Relaxed point defects in Sc3MnC3 (Cmcm)

Each is one defect in a periodic cell, named by the atoms that it adds and removes. Nearby atoms may have rearranged, and its site needn't be the most stable one. Unless it was free, the lattice is the bulk crystal's, which may come from another functional.

One interstitial H atom (C12HMn4Sc12, net moment 1.2 μB), relaxed in r2SCAN with the lattice free:
29
Lattice="0 -9.6794 9.3963 0 9.6768 -18.7952 4.0727 14.5191 -14.0944" pbc="T T T"
Sc 1.779 13.377 -22.321
C 1.722 13.357 -19.997
C 0.003 8.519 -17.649
Sc 2.299 8.538 -17.623
C 2.403 10.903 -17.644
C 2.356 8.517 -15.298
Sc 2.28 10.848 -15.29
C 1.676 6.063 -12.946
Sc 2.28 8.557 -12.949
C 2.395 10.902 -12.94
Mn 0.003 3.002 -10.595
Sc 1.798 6.009 -10.592
C 2.399 8.507 -10.592
H 0.003 3.031 -8.759
Sc 1.799 3.718 -8.251
Sc 0.003 1.071 -8.244
C 1.684 6.062 -8.241
Sc 0.003 -1.03 -5.895
C 0.003 1.198 -5.893
Mn 0.003 3.002 -5.853
C 1.68 3.667 -5.894
Sc 1.792 6.018 -5.899
Mn 0.003 -2.952 -3.544
C 0.003 -1.152 -3.533
Sc 0.003 1.088 -3.537
Sc 0.003 -1.03 -1.191
Sc 2.287 1.178 -1.201
Mn 0.003 -2.955 1.151
C 0.003 -8.5 8.197
